Relaxed point defects in Te4Ga3In (P3m1)

Each is one defect in a periodic cell, named by the atoms that it adds and removes. Nearby atoms may have rearranged, and its site needn't be the most stable one. Unless it was free, the lattice is the bulk crystal's, which may come from another functional.

Te in place of one Ga atom (Ga20In7Te29, charge -2, atomic moments summing to 0.6 μB), loosely relaxed in r2SCAN+rVV10:
56
Lattice="8.2436 7.1392 0 -2.0609 10.7088 0 0 0 17.2414" pbc="T T T"
Te 0.036 4.792 0.049
Te 4.146 4.769 0.016
Te 2.112 8.315 0.033
Te 6.212 8.31 0.011
Te 4.163 11.889 0.002
Te 6.194 15.46 0.029
Te 0.039 11.899 0.064
Ga -0.001 2.393 1.265
Ga 2.091 5.954 1.296
Ga 6.185 5.951 1.273
Ga 0.019 9.493 1.269
Ga 4.158 9.523 1.265
Ga 2.112 13.103 1.272
Ga 6.184 13.087 1.278
Ga 0.009 2.381 3.697
Ga 2.092 5.934 3.719
Ga 6.179 5.941 3.697
Ga 0.023 9.491 3.703
Ga 4.159 9.514 3.691
Ga 2.101 13.085 3.709
Ga 6.179 13.063 3.708
Te 0.025 4.754 4.947
Te 2.122 8.316 4.933
Te 6.218 8.318 4.946
Te 0.035 11.888 4.909
Te 6.185 15.452 4.919
Te 4.153 4.751 4.967
Te 4.152 11.871 4.969
Te -0.02 9.182 7.912
Te -0.035 2.402 8.219
Te 2.072 13.085 8.215
Te 6.199 5.99 8.439
Te 4.006 9.505 8.392
Te 6.137 12.984 8.399
Te 2.077 5.892 8.462
Ga 6.318 15.44 9.443
Ga 4.174 4.597 9.522
Ga 1.867 8.363 9.507
Ga 6.194 8.446 9.523
Ga 3.971 11.931 9.542
Ga -0.013 4.65 9.571
Te -0.682 11.443 10.594
In 6.388 15.687 12.045
In 4.193 4.76 12.12
In 1.966 8.467 12.126
In 6.431 8.468 12.115
In -0.006 4.712 12.195
In 4.081 11.947 12.153
In -0.055 12.042 13.146
Te 6.279 6.043 13.528
Te 6.171 13.206 13.547
Te 2.095 6.002 13.556
Te 4.12 9.53 13.569
Te 2.261 13.271 13.924
Te 0.047 9.39 14.028
Te -0.242 2.624 14.12
